Relaxed structures: I4/mmm RbAgO(110) on I41/amd YPO4(100)

2 cells of RbAgO(110) on 2 of YPO4(100), with [001] along [001]; the film is strained by +4.8% and −2.6% in the plane and −0.1% along its normal. The learned potential PET-MAD placed the film on the substrate, for up to three pairs of terminations. DFT then relaxed up to 6 Å on each side of the interface, with the rest of the substrate held and the rest of the film rigid, and the same atoms of each slab alone.

The interface (24 Ag, 120 O, 24 P, 24 Rb and 24 Y atoms), relaxed in r2SCAN+rVV10:
216
Lattice="6.0219 0 0 0 13.7222 0 0 0 53.76" pbc="T T F"
O 5.505 0 6.782
O 5.03 3.429 6.782
O 5.505 6.861 6.782
O 5.03 10.29 6.782
P 4.497 0 7.904
O 3.492 1.186 7.893
O 1.023 2.244 7.893
P 0.017 3.431 7.903
O 1.021 4.618 7.889
O 3.493 5.674 7.891
P 4.497 6.861 7.904
O 3.492 8.048 7.893
O 1.023 9.105 7.893
P 0.017 10.291 7.903
O 1.021 11.479 7.889
O 3.493 12.535 7.891
Y 1.41 0 8.024
Y 3.103 3.431 8.026
Y 1.41 6.861 8.024
Y 3.103 10.292 8.026
O 5.389 -0.001 9.192
O 5.149 3.432 9.192
O 5.389 6.86 9.192
O 5.149 10.293 9.192
O 2.481 3.433 10.21
O 2.033 6.859 10.21
O 2.481 10.294 10.21
O 2.033 13.721 10.21
P 3.001 0 11.41
Y 6.004 0.001 11.406
O 3.956 1.206 11.411
O 0.559 2.226 11.412
P 1.514 3.431 11.411
Y 4.534 3.432 11.405
O 0.558 4.636 11.414
O 3.958 5.656 11.413
P 3.001 6.861 11.41
Y 6.004 6.862 11.406
O 3.956 8.067 11.411
O 0.559 9.087 11.412
P 1.514 10.292 11.411
Y 4.534 10.293 11.405
O 0.558 11.497 11.414
O 3.958 12.517 11.413
O 2.054 0 12.62
O 2.462 3.431 12.62
O 2.054 6.861 12.62
O 2.462 10.292 12.62
O 5.473 0 13.644
O 5.065 3.431 13.644
O 5.473 6.861 13.644
O 5.065 10.292 13.644
Y 1.505 0 14.847
P 4.516 0 14.847
O 3.56 1.204 14.847
O 0.956 2.227 14.847
P 0 3.431 14.847
Y 3.011 3.431 14.847
O 0.956 4.634 14.847
O 3.56 5.658 14.847
Y 1.505 6.861 14.847
P 4.516 6.861 14.847
O 3.56 8.065 14.847
O 0.956 9.088 14.847
P 0 10.292 14.847
Y 3.011 10.292 14.847
O 0.956 11.495 14.847
O 3.56 12.519 14.847
O 5.473 0 16.051
O 5.065 3.431 16.051
O 5.473 6.861 16.051
O 5.065 10.292 16.051
O 2.054 0 17.075
O 2.462 3.431 17.075
O 2.054 6.861 17.075
O 2.462 10.292 17.075
Y 0 0 18.278
P 3.011 0 18.278
O 3.967 1.204 18.278
O 0.549 2.227 18.278
P 1.505 3.431 18.278
Y 4.516 3.431 18.278
O 0.549 4.634 18.278
O 3.967 5.658 18.278
Y 0 6.861 18.278
P 3.011 6.861 18.278
O 3.967 8.065 18.278
O 0.549 9.088 18.278
P 1.505 10.292 18.278
Y 4.516 10.292 18.278
O 0.549 11.495 18.278
O 3.967 12.519 18.278
O 2.054 0 19.481
O 2.462 3.431 19.481
O 2.054 6.861 19.481
O 2.462 10.292 19.481
O 5.473 0 20.505
O 5.065 3.431 20.505
O 5.473 6.861 20.505
O 5.065 10.292 20.505
Y 1.5 0 21.685
P 4.507 0 21.7
O 3.553 1.204 21.7
O 0.952 2.225 21.711
Y 3.008 3.43 21.709
P 6.01 3.427 21.727
O 0.947 4.636 21.729
O 3.571 5.657 21.728
Y 1.523 6.862 21.722
P 4.534 6.861 21.727
O 3.571 8.066 21.728
O 0.947 9.087 21.729
Y 3.009 10.292 21.71
P 6.009 10.296 21.727
O 0.952 11.498 21.711
O 3.552 12.518 21.7
O 5.475 0.001 22.899
O 5.048 3.405 22.933
O 5.5 6.861 22.932
O 5.048 10.318 22.933
O 2.012 0.001 23.895
O 2.435 3.405 23.907
O 2.435 10.318 23.908
O 2.169 6.862 23.973
P 2.97 0.001 25.111
Y 6.018 0.001 25.067
O 3.955 1.19 25.061
P 1.488 3.453 25.121
O 0.495 4.627 25.085
O 0.494 9.097 25.085
P 1.487 10.27 25.121
O 3.955 12.534 25.06
O 0.517 2.237 25.222
Y 4.47 3.372 25.229
Y 0.12 6.862 25.169
P 3.097 6.862 25.213
Y 4.47 10.353 25.233
O 0.517 11.487 25.222
O 4.078 5.66 25.256
O 4.077 8.063 25.258
O 2.018 0.001 26.305
O 2.448 3.497 26.297
O 2.447 10.225 26.298
O 2.145 6.861 26.4
O 4.484 2.056 27.924
O 4.487 11.661 27.918
Ag 4.492 13.72 27.938
Rb 1.231 2.08 28.239
Rb 1.233 11.641 28.24
O 0.117 4.832 28.256
Ag 0.107 6.86 28.271
O 0.117 8.888 28.256
Rb 3.305 4.955 28.352
Rb 3.303 8.763 28.351
Ag 4.221 2.071 29.977
Ag 4.224 11.646 29.973
Ag 0.452 4.802 30.252
Ag 0.449 8.918 30.253
O 3.878 2.036 32.023
O 3.88 11.682 32.019
Ag 3.862 13.72 32.012
Ag 0.865 6.86 32.245
O 0.854 4.821 32.262
O 0.85 8.899 32.262
Rb 0.827 2.114 32.357
Rb 3.843 4.744 32.355
Rb 3.838 8.975 32.357
Rb 0.832 11.605 32.355
Rb 3.839 2.113 34.984
Rb 0.831 4.746 34.983
Rb 0.828 8.974 34.984
Rb 3.842 11.607 34.983
O 0.831 2.039 35.144
O 3.844 4.821 35.143
O 3.841 8.9 35.144
O 0.833 11.682 35.143
Ag 0.832 -0.001 35.15
Ag 3.843 6.86 35.15
Ag 0.828 2.053 37.191
Ag 3.846 4.807 37.193
Ag 3.839 8.914 37.191
Ag 0.835 11.668 37.193
Ag 0.831 0 39.234
O 0.826 2.038 39.238
O 3.848 4.822 39.242
Ag 3.842 6.861 39.234
O 3.836 8.899 39.238
O 0.837 11.684 39.242
Rb 3.838 2.114 39.402
Rb 0.832 4.744 39.4
Rb 0.827 8.975 39.402
Rb 3.843 11.605 39.4
Rb 0.828 2.113 42.029
Rb 3.842 4.746 42.028
Rb 3.839 8.974 42.029
Rb 0.831 11.607 42.028
Ag 3.843 -0.001 42.195
O 3.841 2.039 42.189
O 0.833 4.821 42.188
Ag 0.832 6.86 42.195
O 0.831 8.9 42.189
O 3.844 11.682 42.188
Ag 3.84 2.057 44.237
Ag 0.837 4.808 44.238
Ag 0.829 8.918 44.237
Ag 3.848 11.669 44.238
Ag 3.843 0 46.314
O 3.838 2.042 46.282
O 0.839 4.818 46.285
Ag 0.832 6.861 46.314
O 0.827 8.903 46.282
O 3.85 11.679 46.285
Rb 0.833 2.186 46.58
Rb 3.846 4.675 46.573
Rb 3.844 9.047 46.58
Rb 0.835 11.536 46.573

The strained slab of I4/mmm RbAgO(110) alone (24 Ag, 24 O and 24 Rb atoms), relaxed in r2SCAN+rVV10:
72
Lattice="6.0219 0 0 0 13.7222 0 0 0 32" pbc="T T F"
Rb 0.784 2.178 6.669
Rb 3.797 4.671 6.67
Rb 3.795 9.039 6.669
Rb 0.786 11.532 6.67
O 3.795 2.03 6.896
O 0.788 4.819 6.895
Ag 0.786 6.855 6.874
O 0.784 8.891 6.896
O 3.799 11.68 6.895
Ag 3.797 13.716 6.874
Ag 3.792 2.027 8.945
Ag 0.786 4.821 8.944
Ag 0.781 8.888 8.945
Ag 3.797 11.682 8.944
O 3.788 2.029 10.994
O 0.782 4.819 10.993
Ag 0.78 6.854 10.998
O 0.777 8.89 10.994
O 3.793 11.68 10.993
Ag 3.791 13.716 10.998
Rb 0.778 2.109 11.153
Rb 3.794 4.739 11.152
Rb 3.789 8.97 11.153
Rb 0.783 11.6 11.152
Rb 3.79 2.108 13.781
Rb 0.782 4.741 13.78
Rb 0.779 8.969 13.781
Rb 3.793 11.602 13.78
O 0.781 2.034 13.941
O 3.795 4.816 13.94
Ag 3.793 6.855 13.947
O 3.792 8.895 13.941
O 0.784 11.677 13.94
Ag 0.782 13.716 13.947
Ag 0.779 2.048 15.987
Ag 3.796 4.801 15.99
Ag 3.789 8.909 15.987
Ag 0.785 11.663 15.99
O 0.776 2.033 18.035
O 3.799 4.817 18.038
Ag 3.793 6.856 18.031
O 3.787 8.894 18.035
O 0.788 11.678 18.038
Ag 0.782 13.717 18.031
Rb 3.789 2.109 18.198
Rb 0.783 4.739 18.197
Rb 0.778 8.97 18.198
Rb 3.794 11.6 18.197
Rb 0.779 2.108 20.826
Rb 3.793 4.741 20.825
Rb 3.79 8.969 20.826
Rb 0.782 11.602 20.825
O 3.792 2.034 20.986
O 0.784 4.816 20.985
Ag 0.782 6.855 20.992
O 0.781 8.895 20.986
O 3.795 11.677 20.985
Ag 3.793 13.716 20.992
Ag 3.791 2.052 23.033
Ag 0.788 4.803 23.035
Ag 0.78 8.913 23.033
Ag 3.799 11.664 23.035
O 3.789 2.037 25.079
O 0.79 4.813 25.082
Ag 0.783 6.856 25.111
O 0.778 8.898 25.079
O 3.801 11.674 25.082
Ag 3.794 13.717 25.111
Rb 0.784 2.181 25.376
Rb 3.797 4.67 25.37
Rb 3.795 9.042 25.376
Rb 0.786 11.531 25.37
